Relaxed structures from a DFT study of Mn at the coincidence interface of Mo(001) with TiN(001)

They can include metastable forms and reference structures, such as a clean host or a free molecule. Learned potentials proposed many of the starting structures, and made any amorphous part.

A periodic cell (MnMo73N36Ti36, net moment 3.3 μB), relaxed in r2SCAN with the first 26 atoms held:
146
Lattice="6.3013 6.3013 0 -6.3013 6.3013 0 -0.3913 -0.3913 23.6406" pbc="T T T"
Ti 0.128 2.231 19.224
N -2.032 6.373 19.151
Ti 2.118 4.221 19.257
N -4.114 4.291 19.339
Ti 0.077 6.375 19.267
Ti -2.03 8.482 19.267
Ti 2.101 8.51 19.252
Ti 0.106 10.506 19.252
Ti -2.035 4.213 19.351
N 0.045 4.298 19.352
N 4.235 4.281 19.358
N 2.178 6.338 19.358
Ti -4.191 6.37 19.351
Ti 4.269 6.372 19.354
N 0.043 8.448 19.354
N -4.107 8.45 19.352
N 0.029 0.049 19.465
N -2.054 2.132 19.465
Mo -3.588 4.816 21.495
Mo -0.289 4.812 21.5
Mo 2.977 5.08 21.509
Mo -3.592 8.115 21.5
Mo -0.277 8.128 21.508
Mo -0.518 1.585 21.584
Mo 3.044 7.966 21.555
Mo -0.438 11.449 21.555
Mo 0.068 2.172 0.989
Mo -3.087 5.319 0.978
Mo 0.056 5.322 0.971
Mo 3.195 5.298 0.98
Mo -3.081 8.459 0.973
Mo 0.049 8.454 0.971
Mo 3.192 8.47 0.994
Mo 0.065 11.596 0.993
Mo -1.52 3.745 2.522
Mo 1.635 3.739 2.513
Mo -4.661 6.884 2.522
Mo -1.517 6.887 2.509
Mo 1.625 6.885 2.527
Mo -1.519 10.029 2.527
Mo 1.631 10.036 2.535
Mo 4.78 6.884 2.569
Mo 0.059 2.163 4.113
Mo -3.093 5.312 4.133
Mo 0.057 5.32 4.123
Mo 3.207 5.31 4.134
Mo -3.085 8.462 4.124
Mo 0.057 8.461 4.132
Mo 3.199 8.463 4.132
Mo 0.058 11.604 4.132
Mo -1.524 3.743 5.661
Mo 1.64 3.745 5.657
Mo -4.663 6.88 5.66
Mo -1.52 6.885 5.698
Mo 1.637 6.885 5.701
Mo 4.774 6.878 5.676
Mo -1.52 10.042 5.702
Mo 1.634 10.039 5.704
Mo 0.059 2.163 7.191
Mo 0.056 8.461 7.243
Mo -3.09 5.313 7.287
Mo 0.059 5.346 7.282
Mo 3.209 5.311 7.284
Mo -3.059 8.463 7.28
Mo 3.176 8.463 7.281
Mo 0.059 11.581 7.282
Mo -1.406 3.63 8.71
Mo 1.528 3.63 8.707
Mo -4.774 6.997 8.708
Mo 4.89 6.995 8.712
Mo -1.597 6.809 8.882
Mo 1.716 6.802 8.88
Mo -1.603 10.121 8.882
Mo 1.72 10.122 8.877
Mo 0.065 8.469 9.973
Mo 0.062 5.633 10.596
Mo -2.781 8.465 10.588
Mo 2.895 8.461 10.589
Mo 0.059 11.302 10.586
Mn 0.062 2.162 10.702
Mo -2.185 4.4 10.988
Mo 2.298 4.405 10.992
Mo -4.005 6.217 10.989
Mo 4.119 6.22 10.997
Ti 0.06 8.462 12.568
N 0.059 6.347 12.818
N -2.058 8.462 12.814
N 2.175 8.46 12.832
N 0.056 10.578 12.834
N 0.055 2.157 12.919
Ti 0.058 0.114 12.992
Ti -1.989 2.161 12.992
Ti 2.103 2.163 12.995
Ti -4.21 4.193 13.003
Ti 0.06 4.205 12.995
N -2.048 4.267 13.01
N 2.165 4.267 13.019
N -4.138 6.356 13.01
Ti -1.976 6.428 12.991
Ti 2.095 6.428 13.005
N 4.254 6.357 13.023
Ti -1.976 10.498 13.003
Ti -2.039 4.255 15.04
Ti -4.149 6.364 15.04
N -2.045 6.36 15.037
Ti 0.06 6.388 15.045
Ti -2.015 8.465 15.045
N 0.06 8.464 15.032
N -2.055 2.16 15.092
Ti 0.058 2.161 15.13
N -4.14 4.264 15.067
N 0.056 4.275 15.08
Ti 2.154 4.256 15.058
N 4.259 4.266 15.068
N -6.243 6.35 15.093
N 2.163 6.362 15.068
Ti 4.266 6.367 15.059
N -4.129 8.46 15.079
Ti 2.132 8.464 15.071
Ti 0.059 10.537 15.072
Ti 0.042 0.056 17.246
Ti -2.047 2.144 17.246
N 0.057 2.161 17.197
N -2.044 4.25 17.207
Ti -4.126 4.279 17.178
Ti 0.039 4.283 17.196
N 2.159 4.262 17.185
Ti 4.26 4.287 17.197
N -4.155 6.361 17.207
Ti -2.05 6.355 17.184
N 0.065 6.365 17.18
Ti 2.183 6.364 17.196
N 4.262 6.366 17.226
Ti -4.123 8.443 17.195
Ti 0.046 8.45 17.203
N -2.039 8.47 17.179
N 2.159 8.464 17.183
N 0.059 10.563 17.183
Mo -1.912 6.494 22.947
Mo 1.241 3.345 22.988
Mo -1.909 3.368 23.025
Mo -5.038 6.496 23.024
Mo 1.223 6.498 22.989
Mo -1.907 9.629 22.989
Mo 1.233 9.637 23
Mo 4.384 6.488 23.174

A slab (MnMo74N36Ti36, net moment 3.4 μB), relaxed in r2SCAN with the first 26 atoms held:
147
Lattice="6.3013 6.3013 0 -6.3013 6.3013 0 0 0 35.49" pbc="T T F"
Ti 0.128 2.231 12.841
N -2.032 6.373 12.768
Ti 2.118 4.221 12.874
Ti 0.077 6.375 12.884
Ti -2.03 8.482 12.884
Ti 2.101 8.51 12.869
Ti 0.106 10.506 12.869
Ti -2.035 4.213 12.968
N -4.114 4.291 12.956
N 0.045 4.298 12.969
N 4.235 4.281 12.975
N 2.178 6.338 12.975
Ti -4.191 6.37 12.968
Ti 4.269 6.372 12.971
N 0.043 8.448 12.971
N -4.107 8.45 12.969
N 0.029 0.049 13.082
N -2.054 2.132 13.082
Mo -3.588 4.816 15.112
Mo -0.289 4.812 15.117
Mo 2.977 5.08 15.126
Mo -3.592 8.115 15.117
Mo -0.277 8.128 15.126
Mo -0.518 1.585 15.201
Mo 3.044 7.966 15.172
Mo -0.438 11.449 15.172
N 0.052 2.156 6.526
N -2.043 4.259 6.495
N 2.16 4.264 6.509
N -4.146 6.362 6.495
N 0.057 6.362 6.499
N 4.257 6.361 6.512
N -2.044 8.463 6.498
N 2.162 8.458 6.517
N 0.053 10.567 6.517
Ti 0.056 0.059 6.684
Ti -2.044 2.161 6.684
Ti 2.157 2.158 6.675
Ti -4.143 4.262 6.677
Ti 0.055 4.262 6.675
Ti 4.256 4.261 6.679
Ti -2.045 6.361 6.652
Ti 2.158 6.36 6.679
Ti 0.056 8.46 6.673
N -2.045 6.361 8.646
N 0.056 0.06 8.691
N -2.043 2.16 8.691
Ti 0.06 2.164 8.717
N 2.158 2.157 8.674
N -4.142 4.264 8.68
Ti -2.045 4.257 8.668
N 0.053 4.262 8.674
Ti 2.15 4.254 8.69
N 4.258 4.261 8.679
Ti -4.149 6.361 8.668
Ti 0.061 6.362 8.676
N 2.157 6.363 8.679
Ti 4.259 6.363 8.692
Ti -2.043 8.465 8.676
N 0.055 8.46 8.669
Ti 2.152 8.468 8.702
Ti 0.062 10.557 8.701
Ti 0.039 0.058 10.831
Ti -2.046 2.143 10.833
N 0.057 2.161 10.809
N -2.043 4.249 10.832
Ti -4.121 4.285 10.791
Ti 0.038 4.279 10.782
N 2.155 4.259 10.808
Ti 4.254 4.294 10.809
Ti -2.057 6.348 10.799
N -4.156 6.362 10.831
N 0.064 6.363 10.81
Ti 2.19 6.358 10.807
Ti -4.126 8.443 10.782
N -2.042 8.47 10.81
Ti 0.046 8.452 10.769
N 2.158 8.463 10.813
N 0.058 10.563 10.813
N 4.263 6.367 10.853
Mo 1.243 3.348 16.614
Mo -1.913 6.492 16.564
Mo 1.225 6.499 16.613
Mo -1.906 9.629 16.61
Mo 1.232 9.637 16.625
Mo -1.909 3.366 16.651
Mo -5.039 6.497 16.651
Mo 4.384 6.487 16.806
Mo -3.48 4.926 18.235
Mo -0.337 4.931 18.229
Mo 2.802 4.908 18.233
Mo -3.474 8.069 18.231
Mo -0.343 8.063 18.227
Mo 2.796 8.079 18.247
Mo -0.326 11.202 18.25
Mo -0.324 1.78 18.259
Mo 1.239 3.345 19.793
Mo -1.911 3.353 19.802
Mo -5.054 6.493 19.798
Mo -1.913 6.495 19.768
Mo 1.231 6.492 19.793
Mo -1.914 9.638 19.787
Mo 1.239 9.644 19.806
Mo 4.389 6.494 19.855
Mo -0.336 1.771 21.395
Mo -3.486 4.919 21.386
Mo -0.337 4.921 21.38
Mo 2.813 4.917 21.386
Mo -3.485 8.07 21.384
Mo -0.341 8.068 21.373
Mo 2.814 8.071 21.386
Mo -0.335 11.22 21.39
Mo 1.236 3.346 22.946
Mo -5.063 6.493 22.943
Mo -1.911 6.493 22.948
Mo -1.915 3.34 22.955
Mo 1.241 6.496 22.968
Mo 4.39 6.493 22.977
Mo -1.911 9.646 22.956
Mo 1.237 9.642 22.98
Mo -0.354 1.765 24.534
Mo -3.49 4.912 24.538
Mo -0.337 4.935 24.521
Mo 2.822 4.933 24.529
Mo -3.464 8.074 24.529
Mo -0.328 8.073 24.507
Mo 2.801 8.066 24.517
Mo -0.344 11.204 24.53
Mo -1.928 3.333 26.123
Mo 1.247 3.351 26.072
Mo -5.069 6.485 26.064
Mo -1.899 6.514 26.131
Mo 1.232 6.508 26.149
Mo 4.374 6.491 26.145
Mo -1.889 9.636 26.141
Mo 1.243 9.633 26.175
Mo -0.458 8.033 27.522
Mo 2.738 4.828 27.584
Mo -0.285 4.902 27.611
Mo 2.906 8.082 27.551
Mo -0.245 11.32 27.592
Mo -0.268 1.769 27.671
Mo -3.515 4.997 27.653
Mo -3.561 8.053 27.651
Mo 1.136 3.374 29.005
Mo -4.98 6.483 29.004
Mn -1.866 3.406 29.14

A slab (MnMo73N36Ti36, net moment 3.4 μB), relaxed in r2SCAN with the first 26 atoms held:
146
Lattice="6.3013 6.3013 0 -6.3013 6.3013 0 0 0 35.49" pbc="T T F"
Ti 0.128 2.231 12.841
N -2.032 6.373 12.768
Ti 2.118 4.221 12.874
Ti 0.077 6.375 12.884
Ti -2.03 8.482 12.884
Ti 2.101 8.51 12.869
Ti 0.106 10.506 12.869
Ti -2.035 4.213 12.968
N -4.114 4.291 12.956
N 0.045 4.298 12.969
N 4.235 4.281 12.975
N 2.178 6.338 12.975
Ti -4.191 6.37 12.968
Ti 4.269 6.372 12.971
N 0.043 8.448 12.971
N -4.107 8.45 12.969
N 0.029 0.049 13.082
N -2.054 2.132 13.082
Mo -3.588 4.816 15.112
Mo -0.289 4.812 15.117
Mo 2.977 5.08 15.126
Mo -3.592 8.115 15.117
Mo -0.277 8.128 15.126
Mo -0.518 1.585 15.201
Mo 3.044 7.966 15.172
Mo -0.438 11.449 15.172
N 0.052 2.156 6.526
N -2.043 4.259 6.495
N 2.16 4.264 6.509
N -4.146 6.362 6.495
N 0.057 6.362 6.499
N 4.257 6.361 6.512
N -2.044 8.463 6.498
N 2.162 8.458 6.517
N 0.053 10.567 6.517
Ti 0.056 0.059 6.685
Ti -2.045 2.161 6.684
Ti 2.158 2.158 6.675
Ti -4.143 4.263 6.677
Ti 0.055 4.262 6.675
Ti 4.256 4.261 6.679
Ti -2.044 6.361 6.652
Ti 2.158 6.36 6.679
Ti 0.056 8.46 6.673
N -2.045 6.361 8.646
N 0.056 0.06 8.691
N -2.043 2.16 8.691
Ti 0.06 2.164 8.718
N 2.158 2.157 8.674
N -4.142 4.264 8.68
Ti -2.045 4.257 8.668
N 0.053 4.262 8.674
Ti 2.15 4.254 8.69
N 4.259 4.261 8.679
Ti -4.149 6.361 8.668
Ti 0.061 6.362 8.677
N 2.157 6.363 8.679
Ti 4.259 6.363 8.692
Ti -2.043 8.465 8.676
N 0.055 8.46 8.669
Ti 2.152 8.468 8.702
Ti 0.062 10.557 8.701
Ti 0.039 0.058 10.831
Ti -2.046 2.143 10.833
N 0.057 2.161 10.809
N -2.043 4.249 10.832
Ti -4.121 4.285 10.791
Ti 0.038 4.279 10.782
N 2.155 4.259 10.808
Ti 4.254 4.294 10.808
Ti -2.057 6.348 10.798
N -4.156 6.362 10.831
N 0.064 6.363 10.81
Ti 2.19 6.358 10.807
Ti -4.126 8.443 10.782
N -2.042 8.471 10.81
Ti 0.046 8.452 10.77
N 2.158 8.463 10.813
N 0.058 10.563 10.813
N 4.263 6.367 10.853
Mo 1.242 3.344 16.614
Mo -1.915 6.489 16.564
Mo 1.223 6.496 16.614
Mo -1.907 9.627 16.613
Mo 1.232 9.635 16.626
Mo -1.909 3.364 16.655
Mo -5.04 6.495 16.654
Mo 4.383 6.485 16.807
Mo -3.481 4.92 18.233
Mo -0.339 4.927 18.23
Mo 2.801 4.902 18.234
Mo -3.476 8.065 18.23
Mo -0.345 8.057 18.228
Mo 2.795 8.074 18.248
Mo -0.327 11.197 18.248
Mo -0.326 1.775 18.257
Mo -1.913 3.346 19.808
Mo 1.238 3.339 19.795
Mo -5.056 6.487 19.808
Mo -1.912 6.489 19.77
Mo 1.23 6.486 19.795
Mo -1.917 9.63 19.793
Mo 1.236 9.638 19.809
Mo 4.388 6.486 19.855
Mo -0.337 1.762 21.391
Mo -3.489 4.911 21.378
Mo -0.338 4.914 21.381
Mo 2.811 4.91 21.385
Mo -3.487 8.062 21.38
Mo -0.341 8.06 21.376
Mo 2.812 8.063 21.384
Mo -0.336 11.21 21.385
Mo 1.237 3.334 22.941
Mo -1.915 6.485 22.947
Mo -1.915 3.334 22.966
Mo -5.066 6.48 22.967
Mo 1.238 6.49 22.971
Mo 4.388 6.485 22.975
Mo -1.913 9.637 22.96
Mo 1.237 9.634 22.981
Mo -0.347 1.753 24.528
Mo -3.492 4.896 24.517
Mo -0.349 4.926 24.527
Mo 2.819 4.922 24.526
Mo -3.479 8.052 24.527
Mo -0.332 8.064 24.521
Mo 2.803 8.066 24.52
Mo -0.336 11.196 24.518
Mo -1.93 3.327 26.134
Mo 1.236 3.344 26.063
Mo -5.065 6.46 26.134
Mo -1.91 6.475 26.127
Mo 4.38 6.476 26.139
Mo -1.898 9.628 26.13
Mo 1.237 6.512 26.164
Mo 1.238 9.642 26.191
Mo -0.499 7.988 27.54
Mo 2.944 8.004 27.532
Mo -0.314 1.844 27.616
Mo 2.742 4.84 27.587
Mo -0.269 4.856 27.586
Mo -3.47 4.956 27.556
Mo -3.505 8.141 27.616
Mo -0.35 11.247 27.554
Mo 1.238 3.275 28.984
Mn -5.063 6.541 29.105

A slab (MnMo73N36Ti36, net moment 4.2 μB), relaxed in r2SCAN with the first 26 atoms held:
146
Lattice="6.3013 6.3013 0 -6.3013 6.3013 0 0 0 35.49" pbc="T T F"
Ti 0.128 2.231 12.841
N -2.032 6.373 12.768
Ti 2.118 4.221 12.874
Ti 0.077 6.375 12.884
Ti -2.03 8.482 12.884
Ti 2.101 8.51 12.869
Ti 0.106 10.506 12.869
Ti -2.035 4.213 12.968
N -4.114 4.291 12.956
N 0.045 4.298 12.969
N 4.235 4.281 12.975
N 2.178 6.338 12.975
Ti -4.191 6.37 12.968
Ti 4.269 6.372 12.971
N 0.043 8.448 12.971
N -4.107 8.45 12.969
N 0.029 0.049 13.082
N -2.054 2.132 13.082
Mo -3.588 4.816 15.112
Mo -0.289 4.812 15.117
Mo 2.977 5.08 15.126
Mo -3.592 8.115 15.117
Mo -0.277 8.128 15.126
Mo -0.518 1.585 15.201
Mo 3.044 7.966 15.172
Mo -0.438 11.449 15.172
N 0.052 2.156 6.527
N -2.043 4.259 6.495
N 2.16 4.264 6.509
N -4.146 6.362 6.495
N 0.057 6.362 6.499
N 4.258 6.362 6.512
N -2.044 8.463 6.498
N 2.162 8.458 6.517
N 0.053 10.567 6.518
Ti 0.056 0.059 6.684
Ti -2.045 2.161 6.684
Ti 2.158 2.158 6.675
Ti -4.143 4.263 6.677
Ti 0.055 4.262 6.675
Ti 4.256 4.261 6.678
Ti -2.044 6.361 6.652
Ti 2.158 6.36 6.679
Ti 0.056 8.46 6.673
N -2.045 6.361 8.646
N 0.056 0.06 8.691
N -2.043 2.16 8.691
Ti 0.06 2.164 8.718
N 2.158 2.157 8.674
N -4.142 4.264 8.68
Ti -2.045 4.257 8.668
N 0.053 4.262 8.674
Ti 2.15 4.254 8.69
N 4.259 4.261 8.679
Ti -4.149 6.361 8.668
Ti 0.061 6.362 8.676
N 2.158 6.363 8.679
Ti 4.259 6.363 8.692
Ti -2.043 8.465 8.676
N 0.055 8.46 8.669
Ti 2.152 8.468 8.702
Ti 0.062 10.557 8.701
Ti 0.039 0.058 10.831
Ti -2.046 2.143 10.833
N 0.057 2.162 10.809
N -2.043 4.249 10.832
Ti -4.121 4.285 10.79
Ti 0.038 4.279 10.782
N 2.156 4.259 10.807
Ti 4.254 4.294 10.809
Ti -2.057 6.348 10.799
N -4.156 6.362 10.831
N 0.064 6.363 10.81
Ti 2.19 6.358 10.807
Ti -4.126 8.443 10.781
N -2.042 8.47 10.811
Ti 0.047 8.452 10.769
N 2.159 8.463 10.813
N 0.058 10.563 10.813
N 4.263 6.367 10.853
Mo 1.243 3.347 16.613
Mo -1.912 6.491 16.561
Mo 1.225 6.499 16.61
Mo -1.905 9.628 16.607
Mo 1.233 9.637 16.62
Mo -1.909 3.366 16.651
Mo -5.039 6.496 16.651
Mo 4.384 6.487 16.805
Mo -3.479 4.926 18.236
Mo -0.336 4.929 18.228
Mo 2.803 4.906 18.234
Mo -3.474 8.068 18.23
Mo -0.341 8.061 18.234
Mo 2.798 8.078 18.246
Mo -0.326 11.202 18.249
Mo -0.324 1.778 18.257
Mo 1.241 3.343 19.791
Mo -1.91 3.352 19.802
Mo -5.053 6.493 19.798
Mo -1.909 6.496 19.762
Mo 1.233 6.491 19.792
Mo -1.913 9.636 19.782
Mo 1.239 9.644 19.8
Mo 4.392 6.493 19.853
Mo -0.337 1.77 21.391
Mo -3.484 4.918 21.389
Mo -0.336 4.921 21.378
Mo 2.814 4.916 21.391
Mo -3.482 8.068 21.38
Mo -0.336 8.068 21.395
Mo 2.816 8.069 21.38
Mo -0.334 11.217 21.387
Mo 1.239 3.346 22.945
Mo -5.063 6.491 22.946
Mo -1.909 6.496 22.935
Mo -1.91 9.642 22.94
Mo -1.915 3.343 22.957
Mo 1.238 6.498 22.968
Mo 4.386 6.492 22.973
Mo 1.236 9.639 22.969
Mo -0.36 1.769 24.524
Mo -3.48 4.908 24.526
Mo -0.343 4.935 24.521
Mo 2.818 4.927 24.525
Mo -3.46 8.068 24.522
Mo 2.805 8.069 24.5
Mo -0.343 11.204 24.522
Mo -0.326 8.068 24.573
Mo 1.235 3.343 26.067
Mo -5.067 6.491 26.066
Mo -1.918 6.477 26.101
Mo 1.261 6.482 26.144
Mo -1.917 9.66 26.101
Mo 1.261 9.654 26.144
Mo -1.925 3.331 26.152
Mo 4.376 6.506 26.154
Mo 2.845 8.07 27.499
Mo -0.25 1.771 27.633
Mo 2.755 4.803 27.596
Mo -0.295 4.861 27.582
Mo -3.54 5.025 27.597
Mo -3.552 8.066 27.65
Mo -0.292 11.282 27.582
Mn -0.381 8.069 27.731
Mo 1.252 3.362 28.971
Mo -5.044 6.476 28.968

A slab (MnMo74N36Ti36, net moment 4.3 μB), relaxed in r2SCAN with the first 26 atoms held:
147
Lattice="6.3013 6.3013 0 -6.3013 6.3013 0 0 0 35.49" pbc="T T F"
Ti 0.128 2.231 12.841
N -2.032 6.373 12.768
Ti 2.118 4.221 12.874
Ti 0.077 6.375 12.884
Ti -2.03 8.482 12.884
Ti 2.101 8.51 12.869
Ti 0.106 10.506 12.869
Ti -2.035 4.213 12.968
N -4.114 4.291 12.956
N 0.045 4.298 12.969
N 4.235 4.281 12.975
N 2.178 6.338 12.975
Ti -4.191 6.37 12.968
Ti 4.269 6.372 12.971
N 0.043 8.448 12.971
N -4.107 8.45 12.969
N 0.029 0.049 13.082
N -2.054 2.132 13.082
Mo -3.588 4.816 15.112
Mo -0.289 4.812 15.117
Mo 2.977 5.08 15.126
Mo -3.592 8.115 15.117
Mo -0.277 8.128 15.126
Mo -0.518 1.585 15.201
Mo 3.044 7.966 15.172
Mo -0.438 11.449 15.172
Mn -2.034 4.191 4.511
N -2.044 4.263 6.52
N 2.162 4.263 6.514
N -4.158 6.373 6.517
N 0.069 6.373 6.522
N 4.258 6.358 6.512
N 2.148 8.444 6.547
N -2.043 8.464 6.502
N 0.051 10.566 6.523
Ti -2.043 2.113 6.626
N 0.067 2.141 6.556
Ti -4.188 4.263 6.639
Ti 0.1 4.261 6.631
Ti -2.043 6.405 6.619
Ti 0.062 0.063 6.686
Ti 4.256 4.26 6.68
Ti 2.152 6.365 6.681
Ti -4.147 8.453 6.678
Ti 0.06 8.454 6.677
Ti -2.044 4.253 8.609
N -2.044 6.361 8.636
N 0.058 0.061 8.693
N -2.044 2.16 8.677
Ti 0.048 2.173 8.719
N 2.156 2.155 8.678
N -4.142 4.263 8.669
N 0.053 4.261 8.663
Ti 2.152 4.251 8.694
N 4.259 4.262 8.68
Ti -4.14 6.353 8.672
Ti 0.051 6.352 8.679
N 2.156 6.363 8.681
Ti 4.26 6.361 8.694
Ti -2.044 8.471 8.68
N 0.059 8.458 8.673
Ti 2.166 8.477 8.705
Ti 0.059 10.555 8.706
Ti 0.039 0.059 10.83
Ti -2.045 2.148 10.847
N 0.057 2.161 10.811
N -2.044 4.247 10.823
Ti -4.115 4.284 10.799
Ti 0.032 4.278 10.791
N 2.153 4.26 10.807
Ti 4.253 4.295 10.801
Ti -2.056 6.344 10.803
N -4.157 6.361 10.834
N 0.065 6.363 10.813
Ti 2.19 6.36 10.807
Ti -4.125 8.442 10.783
N -2.042 8.467 10.81
Ti 0.045 8.451 10.771
N 2.158 8.463 10.816
N 0.06 10.565 10.812
N 4.263 6.371 10.851
Mo 1.242 3.347 16.616
Mo -1.913 6.491 16.565
Mo 1.224 6.498 16.614
Mo -1.907 9.628 16.611
Mo 1.232 9.637 16.627
Mo -1.909 3.365 16.652
Mo -5.04 6.496 16.652
Mo 4.383 6.487 16.806
Mo -3.481 4.924 18.234
Mo -0.338 4.93 18.23
Mo 2.801 4.906 18.233
Mo -3.475 8.067 18.232
Mo -0.344 8.061 18.228
Mo 2.794 8.078 18.247
Mo -0.326 1.778 18.258
Mo -0.328 11.201 18.25
Mo 1.239 3.343 19.794
Mo -1.912 3.351 19.804
Mo -5.055 6.492 19.8
Mo -1.913 6.494 19.77
Mo 1.23 6.491 19.797
Mo -1.916 9.636 19.788
Mo 1.237 9.643 19.807
Mo 4.389 6.492 19.854
Mo -0.337 1.768 21.393
Mo -3.487 4.918 21.382
Mo -0.338 4.919 21.38
Mo 2.811 4.916 21.385
Mo -3.487 8.068 21.384
Mo -0.342 8.067 21.375
Mo 2.813 8.069 21.384
Mo -0.336 11.217 21.39
Mo 1.237 3.344 22.943
Mo -5.065 6.491 22.945
Mo -1.915 3.341 22.96
Mo -1.912 6.492 22.951
Mo 1.238 6.496 22.977
Mo 4.387 6.492 22.976
Mo -1.913 9.644 22.955
Mo 1.237 9.64 22.98
Mo -0.359 1.768 24.528
Mo -3.485 4.902 24.528
Mo -0.342 4.935 24.527
Mo 2.813 4.931 24.525
Mo -3.465 8.066 24.528
Mo -0.329 8.067 24.511
Mo 2.801 8.068 24.512
Mo -0.34 11.202 24.527
Mo -1.935 3.333 26.143
Mo 1.238 3.353 26.066
Mo -5.064 6.481 26.066
Mo -1.894 6.502 26.14
Mo 4.365 6.502 26.144
Mo -1.891 9.633 26.137
Mo 1.236 6.51 26.177
Mo 1.237 9.626 26.179
Mo -0.467 8.068 27.526
Mo 2.931 8.067 27.525
Mo -0.249 1.77 27.649
Mo -0.272 4.827 27.593
Mo 2.741 4.815 27.595
Mo -3.556 5.011 27.595
Mo -3.574 8.066 27.649
Mo -0.27 11.316 27.596
Mo 1.234 3.358 28.992
Mo -5.064 6.479 28.99
